Relaxed point defects in RbP3Th2 (P-3m1)

Each is one defect in a periodic cell, named by the atoms that it adds and removes. Nearby atoms may have rearranged, and its site needn't be the most stable one. Unless it was free, the lattice is the bulk crystal's, which may come from another functional.

One P vacancy (P26Rb9Th18, charge +3), loosely relaxed in r2SCAN:
53
Lattice="-12.8327 0 0 -6.4164 -11.1135 0 -6.4164 3.7045 11.3139" pbc="T T T"
Rb -12.829 -7.42 0.001
Rb -10.681 -3.704 -0.001
Rb -2.148 -3.703 0
P -15.044 -8.672 2.506
P -10.62 -8.677 2.508
P -17.169 -4.993 2.506
P -8.494 -4.992 2.505
P -12.83 -4.945 2.496
P -14.964 -1.163 2.508
P -10.703 -1.164 2.507
P -6.413 -1.236 2.503
Th -12.838 -9.864 3.805
Th -17.1 -2.486 3.809
Th -12.834 -2.476 3.85
Th -8.564 -2.481 3.807
Th -14.967 -6.175 3.852
Th -10.695 -6.177 3.851
Th -19.248 -5.979 4.034
Th -15.133 1.135 4.031
Th -10.513 1.127 4.043
P -21.351 -7.43 5.6
P -17.147 -7.43 5.592
P -12.83 -7.418 5.641
P -14.976 -3.702 5.642
P -10.685 -3.701 5.637
P -6.416 -3.684 5.641
P -12.831 0.039 5.595
P -8.535 -0.015 5.647
P -4.29 -0.01 5.637
Th -12.829 -4.937 7.43
Th -19.247 -8.64 7.472
Th -14.955 -8.629 7.482
Th -10.704 -8.625 7.484
Th -17.088 -4.938 7.48
Th -8.573 -4.937 7.481
Th -14.961 -1.251 7.481
Th -10.696 -1.252 7.482
Th -6.411 -1.237 7.476
P -19.248 -6.156 8.79
P -14.962 -6.167 8.819
P -10.699 -6.165 8.82
P -17.113 -2.464 8.81
P -12.83 -2.477 8.82
P -8.547 -2.463 8.811
P -14.981 1.232 8.789
P -10.682 1.233 8.788
P -6.415 1.226 8.81
Rb -15.036 -3.665 11.242
Rb -10.63 -3.668 11.24
Rb -6.415 3.625 11.239
Rb -12.831 0.021 11.3
Rb -14.954 3.695 11.302
Rb -10.709 3.695 11.3

One P vacancy (P26Rb9Th18, charge +1), loosely relaxed in r2SCAN:
53
Lattice="-12.8327 0 0 -6.4164 -11.1135 0 -6.4164 3.7045 11.3139" pbc="T T T"
Rb -12.829 -0.004 0.018
Rb -8.561 -0.021 0
Rb -4.267 -0.02 -0.001
P -14.983 -8.669 2.49
P -10.68 -8.666 2.49
P -17.106 -4.953 2.486
P -8.552 -4.95 2.491
P -12.825 -4.925 2.486
P -14.943 -1.231 2.542
P -10.713 -1.233 2.532
P -6.411 -1.244 2.494
P -19.242 -8.682 2.552
Th -17.11 -2.485 3.845
Th -12.828 -2.519 3.843
Th -8.548 -2.48 3.843
Th -10.646 1.245 3.846
Th -2.184 1.255 3.845
Th -19.246 -6.175 3.85
Th -14.974 -6.179 3.85
Th -10.684 -6.179 3.856
Th -6.417 1.216 3.866
P -12.829 -7.414 5.643
P -10.688 -3.714 5.649
P -17.103 -0.005 5.647
P -17.101 -7.402 5.65
P -8.554 -7.41 5.654
P -19.246 -3.709 5.661
P -14.975 -3.72 5.652
P -8.555 -0.006 5.656
Th -8.558 -4.944 7.447
Th -6.408 -1.224 7.439
Th -19.246 -8.603 7.461
Th -14.965 -8.637 7.457
Th -10.694 -8.644 7.46
Th -17.101 -4.945 7.453
Th -12.829 -4.947 7.453
Th -15.013 -1.255 7.457
Th -10.644 -1.266 7.457
P -19.25 -6.197 8.818
P -14.969 -6.17 8.819
P -10.691 -6.173 8.813
P -17.091 -2.455 8.814
P -8.562 -2.457 8.813
P -12.835 -2.441 8.753
P -14.946 1.223 8.772
P -10.715 1.22 8.762
P -6.417 1.235 8.812
Rb -19.245 -3.708 11.309
Rb -14.95 -3.707 11.313
Rb -10.709 -3.711 11.306
Rb -17.097 0.011 11.305
Rb -12.829 -0.005 11.287
Rb -8.559 0.012 11.306

One P vacancy (P26Rb9Th18, charge +2, atomic moments summing to 0.3 μB), loosely relaxed in r2SCAN:
53
Lattice="-12.8327 0 0 -6.4164 -11.1135 0 -6.4164 3.7045 11.3139" pbc="T T T"
Rb -12.828 -0.006 0.031
P -14.976 -8.659 2.469
P -10.683 -8.657 2.464
P -8.55 -4.953 2.491
P -17.11 -4.949 2.487
P -12.83 -4.941 2.465
P -6.412 -1.24 2.492
P -19.245 -8.698 2.59
P -14.931 -1.225 2.581
P -10.721 -1.227 2.574
Th -17.024 -9.843 3.83
Th -8.642 -9.838 3.829
Th -14.984 -6.174 3.846
Th -10.682 -6.175 3.848
Th -12.826 -2.572 3.828
Th -17.119 -2.486 3.847
Th -8.538 -2.488 3.845
Th -19.245 -6.171 3.853
Th -6.413 1.217 3.852
P -12.83 -7.413 5.628
P -14.976 -3.718 5.649
P -17.1 -7.405 5.655
P -8.558 -7.409 5.653
P -19.245 -3.71 5.676
P -10.684 -3.714 5.651
P -8.55 -0.005 5.651
P -4.277 -0.004 5.654
Th -19.249 -8.551 7.476
Th -14.956 -8.638 7.457
Th -10.704 -8.635 7.459
Th -12.83 -4.951 7.451
Th -17.091 -4.949 7.458
Th -8.561 -4.948 7.455
Th -15.052 -1.28 7.474
Th -10.601 -1.285 7.475
Th -6.413 -1.226 7.451
P -12.83 -2.425 8.715
P -14.937 1.217 8.73
P -10.728 1.216 8.723
P -19.245 -6.182 8.838
P -14.965 -6.174 8.816
P -10.692 -6.17 8.813
P -17.1 -2.464 8.835
P -8.559 -2.466 8.839
P -6.414 1.23 8.812
Rb -19.246 -3.709 11.309
Rb -14.926 -3.709 11.308
Rb -10.732 -3.711 11.309
Rb -17.087 0.027 11.308
Rb -12.831 -0.003 11.273
Rb -8.571 0.029 11.306
Rb -14.987 3.668 11.311
Rb -10.671 3.666 11.312

One Rb vacancy (P27Rb8Th18, charge -1), relaxed in r2SCAN:
53
Lattice="-12.8327 0 0 -6.4164 -11.1135 0 -6.4164 3.7045 11.3139" pbc="T T T"
Rb -12.831 -7.411 0.002
P -14.973 -8.65 2.492
P -10.69 -8.653 2.493
P -19.244 -8.643 2.531
P -17.105 -4.949 2.469
P -12.829 -4.943 2.491
P -8.557 -4.945 2.471
P -14.974 -1.243 2.532
P -10.688 -1.245 2.531
P -6.413 -1.239 2.47
Th -19.249 -6.179 3.844
Th -14.975 -6.174 3.839
Th -10.688 -6.176 3.84
Th -17.108 -2.476 3.842
Th -12.832 -2.463 3.847
Th -8.556 -2.471 3.843
Th -14.958 1.225 3.846
Th -10.702 1.222 3.848
Th -6.418 1.224 3.84
P -17.109 -7.41 5.649
P -12.831 -7.412 5.631
P -10.689 -3.707 5.65
P -4.277 -0.004 5.648
P -8.552 -7.409 5.652
P -14.971 -3.706 5.653
P -6.415 -3.706 5.65
P -12.83 -0.002 5.668
P -8.551 -0.005 5.653
Th -19.244 -8.637 7.46
Th -14.958 -8.637 7.454
Th -10.702 -8.639 7.455
Th -12.827 -4.952 7.454
Th -17.107 -4.942 7.457
Th -8.553 -4.939 7.458
Th -14.973 -1.236 7.461
Th -10.686 -1.239 7.46
Th -6.412 -1.234 7.457
P -19.249 -6.176 8.831
P -14.974 -6.168 8.768
P -10.686 -6.17 8.769
P -17.105 -2.468 8.83
P -12.831 -2.47 8.809
P -8.557 -2.465 8.831
P -14.971 1.24 8.808
P -10.689 1.237 8.809
P -6.415 1.228 8.77
Rb -14.907 -3.814 11.309
Rb -10.755 -3.815 11.307
Rb -12.831 -0.002 11.298
Rb -17.17 0.105 11.306
Rb -8.491 0.106 11.308
Rb -15.096 3.702 11.309
Rb -10.566 3.702 11.306

One Th vacancy (P27Rb9Th17, charge -4), loosely relaxed in r2SCAN:
53
Lattice="-12.8327 0 0 -6.4164 -11.1135 0 -6.4164 3.7045 11.3139" pbc="T T T"
P -14.982 -8.68 2.476
P -10.682 -8.683 2.474
P -19.249 -8.647 2.505
P -17.139 -4.937 2.478
P -12.831 -4.942 2.467
P -8.527 -4.935 2.474
P -14.995 -1.216 2.476
P -10.671 -1.219 2.476
P -6.414 -1.239 2.49
Th -14.983 -6.186 3.847
Th -10.681 -6.189 3.845
Th -17.103 -2.478 3.849
Th -8.563 -2.478 3.848
Th -6.418 1.242 3.847
Th -19.252 -6.204 3.935
Th -12.837 -2.458 3.853
Th -14.943 1.246 3.937
Th -10.723 1.245 3.935
P -12.833 -7.41 5.642
P -17.009 -7.347 5.561
P -8.658 -7.348 5.566
P -14.974 -3.708 5.64
P -10.693 -3.705 5.635
P -6.417 -3.697 5.637
P -12.833 -0.125 5.566
P -8.55 -0.002 5.637
P -4.287 -0.002 5.635
Th -12.825 -4.944 7.433
Th -23.446 -8.661 7.484
Th -15.05 -8.66 7.485
Th -21.333 -5.002 7.48
Th -17.161 -5.002 7.485
Th -14.945 -1.16 7.484
Th -10.718 -1.159 7.484
Th -6.416 -1.235 7.482
P -14.951 -6.157 8.843
P -10.71 -6.161 8.847
P -17.108 -2.468 8.793
P -12.835 -2.49 8.841
P -8.564 -2.472 8.791
P -6.417 1.251 8.789
P -19.25 -5.957 8.917
P -15.16 1.126 8.918
P -10.499 1.122 8.922
Rb -12.832 0.071 11.228
Rb -14.911 3.669 11.232
Rb -10.753 3.67 11.229
Rb -19.251 -3.662 11.297
Rb -14.98 -3.701 11.307
Rb -10.687 -3.7 11.307
Rb -21.345 -0.024 11.301
Rb -17.149 -0.02 11.298
Rb -19.25 3.694 11.31

One Th vacancy (P27Rb9Th17, charge -3, atomic moments summing to 0.5 μB), loosely relaxed in r2SCAN:
53
Lattice="-12.8327 0 0 -6.4164 -11.1135 0 -6.4164 3.7045 11.3139" pbc="T T T"
Rb -14.941 -3.732 0.027
Rb -10.726 -3.728 0.009
P -14.977 -8.674 2.474
P -10.681 -8.674 2.475
P -19.249 -8.648 2.52
P -12.832 -4.956 2.467
P -17.144 -4.947 2.493
P -8.521 -4.946 2.488
P -14.988 -1.217 2.482
P -10.674 -1.222 2.476
P -6.415 -1.244 2.486
Th -14.985 -6.185 3.844
Th -10.679 -6.185 3.839
Th -17.104 -2.478 3.848
Th -12.831 -2.467 3.844
Th -8.562 -2.48 3.843
Th -6.415 1.238 3.831
Th -19.252 -6.21 3.947
Th -14.954 1.246 3.931
Th -10.71 1.242 3.92
P -16.997 -7.362 5.586
P -12.825 -7.407 5.636
P -8.671 -7.354 5.592
P -14.974 -3.707 5.637
P -10.689 -3.714 5.633
P -6.419 -3.692 5.638
P -12.829 -0.129 5.563
P -8.544 0 5.64
P -4.293 -0.002 5.637
Th -14.998 -8.613 7.426
Th -12.83 -4.936 7.429
Th -10.73 -1.212 7.427
Th -10.645 -8.637 7.453
Th -21.33 -4.99 7.485
Th -17.164 -4.988 7.484
Th -14.946 -1.187 7.455
Th -6.415 -1.233 7.475
P -14.953 -6.16 8.831
P -10.713 -6.16 8.83
P -17.098 -2.454 8.794
P -12.833 -2.482 8.829
P -8.584 -2.441 8.795
P -6.436 1.244 8.819
P -19.248 -5.958 8.915
P -15.168 1.128 8.927
P -10.487 1.125 8.935
Rb -21.334 -7.432 11.237
Rb -17.161 -7.421 11.247
Rb -12.832 -7.409 11.311
Rb -19.252 -3.66 11.297
Rb -14.974 -3.704 11.312
Rb -10.695 -3.707 11.311
Rb -12.839 0.038 11.262

One interstitial P atom (P28Rb9Th18, charge +1), relaxed in r2SCAN:
55
Lattice="-12.8327 0 0 -6.4164 -11.1135 0 -6.4164 3.7045 11.3139" pbc="T T T"
Rb -10.747 -11.09 0.005
Rb -12.823 -7.404 0.029
Rb -14.98 -3.76 0.002
Rb -6.419 -3.706 0
P -17.587 -10.143 1.564
P -19.179 -8.872 2.41
P -10.835 -1.061 2.412
P -10.651 -8.65 2.516
P -17.122 -4.962 2.481
P -12.817 -4.895 2.514
P -8.529 -4.932 2.504
P -15.002 -1.251 2.518
P -6.434 -1.242 2.485
P -14.898 -8.61 2.624
Th -19.22 -6.2 3.834
Th -10.684 -6.168 3.848
Th -17.144 -2.496 3.843
Th -8.564 -2.433 3.83
Th -14.948 -6.146 3.873
Th -12.9 -2.461 3.911
Th -15.001 1.172 3.919
Th -6.376 1.234 3.881
Th -10.557 1.309 4.163
P -21.35 -7.428 5.611
P -10.691 -3.657 5.61
P -6.448 -3.726 5.592
P -12.81 -7.396 5.67
P -17.127 -7.32 5.704
P -14.988 -3.683 5.665
P -8.488 -0.059 5.708
P -17.1 -0.03 5.659
P -12.836 0 5.714
Th -10.695 -8.641 7.449
Th -12.83 -4.939 7.444
Th -8.568 -4.945 7.437
Th -19.259 -8.631 7.504
Th -14.953 -8.633 7.452
Th -17.137 -4.905 7.46
Th -6.4 -1.28 7.462
Th -14.972 -1.236 7.506
Th -10.69 -1.245 7.505
P -10.698 -6.176 8.769
P -19.266 -6.143 8.816
P -15.003 -6.144 8.759
P -12.826 -2.481 8.832
P -8.545 -2.492 8.814
P -14.979 1.249 8.831
P -6.409 1.194 8.759
P -10.672 1.255 8.818
P -17.103 -2.463 8.861
Rb -6.877 3.444 11.065
Rb -21.351 -7.366 11.268
Rb -23.472 -3.695 11.262
Rb -14.946 -3.733 11.306
Rb -17.117 0.039 11.303

One interstitial P atom (P28Rb9Th18, charge +3), loosely relaxed in r2SCAN:
55
Lattice="-12.8327 0 0 -6.4164 -11.1135 0 -6.4164 3.7045 11.3139" pbc="T T T"
Rb -12.874 -7.431 -0.001
Rb -8.507 -7.435 0
P -17.108 -9.879 1.708
P -18.932 -8.832 2.499
P -15.282 -8.828 2.499
P -10.692 -8.679 2.502
P -17.112 -4.956 2.456
P -12.867 -4.918 2.51
P -8.524 -4.922 2.506
P -14.961 -1.227 2.458
P -6.423 -1.232 2.458
P -10.696 -0.875 2.489
Th -10.696 -6.176 3.821
Th -17.108 -2.475 3.801
Th -19.211 -6.144 3.854
Th -15.012 -6.146 3.855
Th -8.501 -2.454 3.858
Th -12.88 -2.448 3.858
Th -14.984 1.182 3.856
Th -6.397 1.179 3.857
Th -10.691 1.235 4.534
P -12.877 -7.435 5.569
P -8.513 -7.433 5.569
P -14.981 -3.7 5.6
P -6.404 -3.698 5.6
P -10.693 -3.648 5.569
P -4.276 -0.016 5.6
P -17.115 -7.286 5.716
P -12.937 -0.054 5.723
P -8.451 -0.058 5.721
Th -10.694 -8.645 7.404
Th -12.831 -4.937 7.404
Th -8.555 -4.936 7.406
Th -19.304 -8.608 7.515
Th -14.914 -8.608 7.521
Th -17.107 -4.894 7.486
Th -19.208 -1.259 7.488
Th -15.007 -1.259 7.487
Th -10.693 -1.294 7.518
P -10.693 -6.178 8.716
P -10.696 1.244 8.723
P -19.26 -6.131 8.789
P -14.959 -6.133 8.793
P -12.853 -2.497 8.793
P -8.533 -2.495 8.791
P -15.008 1.227 8.789
P -6.383 1.227 8.79
P -17.109 -2.467 8.893
Rb -14.841 3.634 11.149
Rb -6.541 3.637 11.145
Rb -10.692 -3.563 11.154
Rb -17.11 -7.396 11.284
Rb -17.109 0.049 11.311
Rb -12.842 -0.007 11.284
Rb -8.547 -0.005 11.286

One interstitial P atom (P28Rb9Th18, charge -1), loosely relaxed in r2SCAN:
55
Lattice="-12.8327 0 0 -6.4164 -11.1135 0 -6.4164 3.7045 11.3139" pbc="T T T"
P -10.732 -8.65 2.421
P -19.248 -8.645 2.399
P -14.938 -8.65 2.423
P -12.831 -4.952 2.433
P -17.091 -4.907 2.431
P -8.573 -4.904 2.428
P -14.99 -1.27 2.424
P -10.675 -1.269 2.421
P -6.415 -1.243 2.468
Th -14.965 -6.173 3.832
Th -10.704 -6.171 3.829
Th -6.422 -5.998 3.842
Th -17.106 -2.469 3.824
Th -12.833 -2.479 3.825
Th -8.564 -2.467 3.821
Th -10.55 1.15 3.841
Th -6.42 1.233 3.81
Th -2.294 1.153 3.835
P -19.254 -8.64 4.542
P -12.831 -7.412 5.618
P -14.962 -3.708 5.628
P -10.702 -3.708 5.626
P -6.417 -3.665 5.636
P -8.523 -0.015 5.642
P -4.311 -0.015 5.639
P -16.895 -7.293 5.668
P -8.764 -7.288 5.654
P -12.828 -0.262 5.673
Th -19.243 -8.651 7.289
Th -14.969 -8.608 7.433
Th -10.691 -8.608 7.429
Th -17.074 -4.959 7.426
Th -8.586 -4.958 7.427
Th -14.94 -1.259 7.428
Th -10.722 -1.257 7.432
Th -12.831 -4.946 7.462
Th -6.415 -1.235 7.461
P -19.247 -6.201 8.738
P -14.946 1.248 8.742
P -17.107 -2.472 8.795
P -8.561 -2.475 8.797
P -10.716 1.249 8.753
P -6.414 1.251 8.798
P -14.954 -6.157 8.859
P -10.71 -6.16 8.856
P -12.835 -2.494 8.853
Rb -14.939 3.682 11.249
Rb -19.255 -3.723 11.262
Rb -15.02 -3.673 11.281
Rb -10.668 -3.68 11.29
Rb -17.1 0.006 11.266
Rb -12.832 0.03 11.252
Rb -8.563 0.003 11.269
Rb -19.248 3.661 11.287
Rb -10.726 3.68 11.251

One interstitial P atom (P28Rb9Th18, charge +2, atomic moments summing to 0.5 μB), relaxed in r2SCAN:
55
Lattice="-12.8327 0 0 -6.4164 -11.1135 0 -6.4164 3.7045 11.3139" pbc="T T T"
Rb -12.879 -7.437 0.007
Rb -8.53 -7.44 0.01
Rb -10.705 -3.669 0.007
P -17.125 -9.878 1.748
P -19.021 -8.797 2.474
P -15.22 -8.794 2.486
P -10.706 -8.674 2.508
P -17.126 -4.961 2.464
P -12.87 -4.933 2.517
P -8.545 -4.936 2.512
P -14.979 -1.237 2.47
P -6.432 -1.243 2.467
P -10.706 -0.969 2.479
Th -10.707 -6.185 3.834
Th -17.123 -2.485 3.814
Th -19.23 -6.174 3.851
Th -15.019 -6.172 3.852
Th -12.872 -2.453 3.852
Th -8.54 -2.454 3.852
Th -14.983 1.19 3.856
Th -6.428 1.186 3.856
Th -10.702 1.22 4.451
P -12.884 -7.439 5.598
P -8.53 -7.437 5.596
P -14.989 -3.709 5.614
P -10.705 -3.662 5.599
P -6.421 -3.709 5.61
P -4.289 -0.019 5.608
P -17.127 -7.316 5.734
P -12.936 -0.054 5.738
P -8.479 -0.057 5.741
Th -10.708 -8.652 7.415
Th -12.846 -4.943 7.412
Th -8.568 -4.942 7.415
Th -19.303 -8.626 7.524
Th -14.944 -8.625 7.527
Th -17.12 -4.909 7.485
Th -15.015 -1.263 7.487
Th -10.709 -1.283 7.525
Th -6.393 -1.263 7.485
P -10.708 -6.184 8.731
P -19.271 -6.143 8.801
P -14.975 -6.143 8.804
P -12.869 -2.499 8.804
P -8.546 -2.496 8.801
P -15.018 1.218 8.802
P -10.709 1.236 8.786
P -6.398 1.219 8.803
P -17.123 -2.474 8.887
Rb -10.705 -3.579 11.161
Rb -14.87 3.633 11.165
Rb -6.543 3.634 11.159
Rb -17.124 -7.399 11.306
Rb -21.387 -0.015 11.305
Rb -12.862 -0.017 11.304

One interstitial P atom (P28Rb9Th18, charge +4, atomic moments summing to 0.5 μB), loosely relaxed in r2SCAN:
55
Lattice="-12.8327 0 0 -6.4164 -11.1135 0 -6.4164 3.7045 11.3139" pbc="T T T"
P -17.11 -9.877 1.806
P -17.113 -4.958 2.445
P -14.962 -1.226 2.45
P -6.425 -1.229 2.445
P -18.915 -8.836 2.53
P -15.305 -8.835 2.531
P -10.692 -8.683 2.491
P -12.87 -4.917 2.497
P -8.52 -4.921 2.494
P -10.695 -0.851 2.52
Th -10.696 -6.174 3.809
Th -17.11 -2.474 3.786
Th -19.216 -6.115 3.857
Th -15.009 -6.117 3.858
Th -12.905 -2.465 3.861
Th -8.478 -2.471 3.861
Th -15.009 1.176 3.856
Th -6.375 1.172 3.857
Th -10.686 1.225 4.641
P -12.88 -7.436 5.558
P -8.508 -7.435 5.564
P -14.991 -3.694 5.6
P -6.395 -3.693 5.604
P -10.693 -3.649 5.556
P -4.278 -0.025 5.603
P -17.114 -7.266 5.7
P -12.96 -0.067 5.702
P -8.426 -0.072 5.706
Th -10.694 -8.645 7.395
Th -12.83 -4.937 7.401
Th -8.553 -4.936 7.401
Th -19.322 -8.6 7.518
Th -14.898 -8.601 7.522
Th -17.106 -4.888 7.485
Th -19.204 -1.258 7.492
Th -15.012 -1.262 7.488
Th -10.692 -1.313 7.522
P -10.693 -6.178 8.719
P -10.696 1.243 8.679
P -19.256 -6.128 8.783
P -14.958 -6.13 8.787
P -12.858 -2.5 8.787
P -8.529 -2.498 8.789
P -15.012 1.221 8.783
P -6.377 1.226 8.79
P -17.106 -2.476 8.904
Rb -10.695 -3.565 11.149
Rb -14.85 3.635 11.143
Rb -6.537 3.638 11.145
Rb -17.108 -7.41 11.261
Rb -19.291 -3.727 11.311
Rb -14.923 -3.727 11.312
Rb -17.108 0.046 11.309
Rb -12.826 0.003 11.262
Rb -8.563 0.006 11.264

One interstitial Rb atom (P27Rb10Th18, charge +1), relaxed in r2SCAN:
55
Lattice="-12.8327 0 0 -6.4164 -11.1135 0 -6.4164 3.7045 11.3139" pbc="T T T"
Rb -2.142 -3.695 0.009
Rb -12.845 -0.008 0.012
Rb -4.271 -0.008 0.011
Rb -12.269 -7.089 0.09
Rb -4.821 -7.11 0.086
Rb -8.564 -0.589 0.081
P -19.262 -8.652 2.524
P -10.684 -8.652 2.524
P -17.114 -4.935 2.522
P -12.832 -4.934 2.523
P -8.558 -4.949 2.472
P -14.972 -1.24 2.504
P -10.703 -1.249 2.524
P -6.412 -1.249 2.521
P -14.977 -8.656 2.63
Th -19.26 -6.175 3.876
Th -14.973 -6.158 3.888
Th -10.691 -6.174 3.877
Th -17.104 -2.467 3.866
Th -12.846 -2.468 3.868
Th -8.559 -2.482 3.872
Th -14.974 1.22 3.867
Th -10.718 1.219 3.891
Th -6.401 1.22 3.888
P -17.115 -7.407 5.668
P -12.829 -7.409 5.669
P -8.559 -7.411 5.66
P -14.973 -3.709 5.66
P -10.696 -3.705 5.659
P -6.415 -3.703 5.655
P -12.835 0.001 5.661
P -8.555 -0.005 5.669
P -4.28 0.003 5.659
Th -8.554 -4.939 7.366
Th -14.971 -1.231 7.42
Th -19.241 -8.646 7.454
Th -14.97 -8.642 7.47
Th -10.702 -8.644 7.458
Th -17.102 -4.942 7.455
Th -12.839 -4.944 7.457
Th -10.697 -1.223 7.453
Th -6.412 -1.223 7.452
P -19.248 -6.171 8.809
P -14.973 -6.169 8.826
P -10.693 -6.168 8.821
P -17.086 -2.451 8.767
P -12.859 -2.453 8.77
P -8.556 -2.459 8.799
P -14.972 1.214 8.774
P -10.697 1.238 8.824
P -6.416 1.237 8.825
Rb -21.367 -4.899 10.886
Rb -14.968 -3.743 11.301
Rb -17.138 0.025 11.3
Rb -12.806 0.02 11.302

One interstitial Th atom (P27Rb9Th19, charge +4), loosely relaxed in r2SCAN:
55
Lattice="-12.8327 0 0 -6.4164 -11.1135 0 -6.4164 3.7045 11.3139" pbc="T T T"
Rb -10.71 -11.081 0.042
Rb -14.952 -3.737 0.039
Rb -6.465 -3.736 0.039
Th -17.13 -9.9 0.799
P -19.116 -8.747 2.337
P -15.133 -8.745 2.329
P -10.71 -1.08 2.342
P -10.707 -8.67 2.524
P -12.865 -4.943 2.528
P -8.553 -4.945 2.525
P -17.125 -4.925 2.603
P -15.014 -1.261 2.607
P -6.402 -1.262 2.604
Th -19.271 -6.17 3.878
Th -14.982 -6.174 3.876
Th -10.709 -6.184 3.881
Th -12.86 -2.491 3.879
Th -8.555 -2.497 3.88
Th -15.005 1.221 3.878
Th -6.412 1.221 3.876
Th -17.125 -2.484 3.959
Th -10.702 1.224 4.238
P -17.126 -7.395 5.661
P -12.838 -7.413 5.684
P -8.576 -7.413 5.683
P -14.931 -3.749 5.669
P -10.708 -3.723 5.685
P -6.484 -3.746 5.671
P -12.863 -0.018 5.664
P -8.548 -0.022 5.66
P -4.294 0.059 5.67
Th -19.276 -8.641 7.491
Th -14.97 -8.643 7.49
Th -10.704 -8.644 7.527
Th -17.122 -4.915 7.463
Th -12.841 -4.948 7.523
Th -8.571 -4.949 7.522
Th -15.012 -1.259 7.457
Th -10.705 -1.253 7.49
Th -6.4 -1.258 7.461
P -19.244 -6.16 8.795
P -15.002 -6.162 8.793
P -17.124 -2.473 8.82
P -12.87 -2.467 8.791
P -8.545 -2.469 8.793
P -14.993 1.203 8.794
P -10.707 1.233 8.84
P -6.421 1.206 8.793
P -10.707 -6.172 9.225
Rb -10.709 -2.966 11.194
Rb -14.328 3.318 11.194
Rb -7.09 3.318 11.196
Rb -19.244 -3.702 11.304
Rb -15.002 -3.703 11.303
Rb -17.124 -0.036 11.306

One interstitial Th atom (P27Rb9Th19, charge +3, atomic moments summing to 0.5 μB), relaxed in r2SCAN:
55
Lattice="-12.8327 0 0 -6.4164 -11.1135 0 -6.4164 3.7045 11.3139" pbc="T T T"
Rb -10.708 -11.075 0.043
Rb -14.948 -3.738 0.04
Rb -6.473 -3.741 0.04
Th -17.129 -9.895 0.857
P -19.152 -8.729 2.33
P -15.095 -8.73 2.335
P -10.705 -1.117 2.338
P -10.705 -8.661 2.527
P -12.862 -4.944 2.532
P -8.558 -4.948 2.532
P -17.128 -4.925 2.593
P -15.014 -1.26 2.597
P -6.4 -1.265 2.593
Th -19.265 -6.183 3.882
Th -14.985 -6.177 3.878
Th -10.707 -6.187 3.896
Th -12.855 -2.487 3.88
Th -8.558 -2.49 3.883
Th -14.995 1.223 3.884
Th -6.413 1.218 3.881
Th -17.124 -2.486 3.954
Th -10.706 1.227 4.193
P -21.405 -7.413 5.691
P -17.125 -7.389 5.675
P -12.848 -7.415 5.683
P -14.927 -3.75 5.67
P -10.709 -3.715 5.688
P -6.485 -3.749 5.67
P -12.871 -0.02 5.671
P -8.54 -0.023 5.668
P -4.292 0.055 5.671
Th -15.005 -1.253 7.449
Th -6.41 -1.252 7.447
Th -19.254 -8.655 7.477
Th -14.996 -8.656 7.475
Th -10.709 -8.635 7.527
Th -12.834 -4.952 7.53
Th -17.123 -4.925 7.455
Th -8.579 -4.949 7.527
Th -10.707 -1.229 7.474
P -19.248 -6.166 8.792
P -14.999 -6.167 8.793
P -17.124 -2.474 8.809
P -12.867 -2.465 8.79
P -8.549 -2.464 8.791
P -14.992 1.207 8.79
P -6.424 1.209 8.791
P -10.708 1.232 8.883
P -10.706 -6.174 9.234
Rb -10.708 -2.975 11.185
Rb -14.342 3.323 11.188
Rb -7.074 3.322 11.185
Rb -19.236 -3.699 11.302
Rb -15.008 -3.7 11.303
Rb -17.124 -0.043 11.303

P in place of one Rb atom (P28Rb8Th18, charge +2), loosely relaxed in r2SCAN:
54
Lattice="-12.8327 0 0 -6.4164 -11.1135 0 -6.4164 3.7045 11.3139" pbc="T T T"
Rb -6.413 -3.788 0.02
Rb -8.733 -0.01 0.014
Rb -4.101 -0.01 0.013
Rb -12.829 -7.471 0.062
Rb -14.902 -3.632 0.06
Rb -10.752 -3.627 0.055
Rb -17.022 -7.441 0.206
Rb -8.641 -7.438 0.199
P -6.415 -1.277 2.426
P -14.981 -8.729 2.55
P -17.134 -4.976 2.526
P -8.52 -4.975 2.528
P -10.679 -8.732 2.552
P -12.833 -4.99 2.611
P -14.998 -1.245 2.562
P -10.662 -1.244 2.562
P -19.246 -8.658 2.662
Th -15.03 -6.25 3.814
Th -10.633 -6.25 3.812
Th -17.143 -2.486 3.841
Th -8.523 -2.487 3.845
Th -12.832 -2.43 3.786
Th -6.416 1.14 3.847
Th -19.245 -6.201 3.939
Th -14.954 1.181 3.928
Th -10.706 1.182 3.929
P -12.824 -7.577 5.608
P -15.078 -3.691 5.615
P -10.583 -3.702 5.618
P -19.244 -3.731 5.743
P -17.114 -0.062 5.736
P -8.548 -0.062 5.732
P -21.43 -7.425 5.772
P -17.061 -7.428 5.774
P -12.829 -0.111 5.779
Th -12.839 -4.985 6.806
Th -17.126 -4.936 7.493
Th -8.537 -4.936 7.494
Th -19.252 -1.276 7.534
Th -15.015 -1.312 7.494
Th -10.648 -1.322 7.494
Th -12.83 2.424 7.519
Th -8.503 2.385 7.477
Th -4.322 2.388 7.48
P -14.666 -6.061 8.801
P -11.008 -6.055 8.805
P -14.998 1.164 8.828
P -10.66 1.16 8.823
P -6.412 1.2 8.847
P -19.248 -6.2 8.865
P -12.822 -2.936 8.864
P -17.101 -2.519 8.896
P -8.562 -2.525 8.901
P -12.828 -5.105 9.656
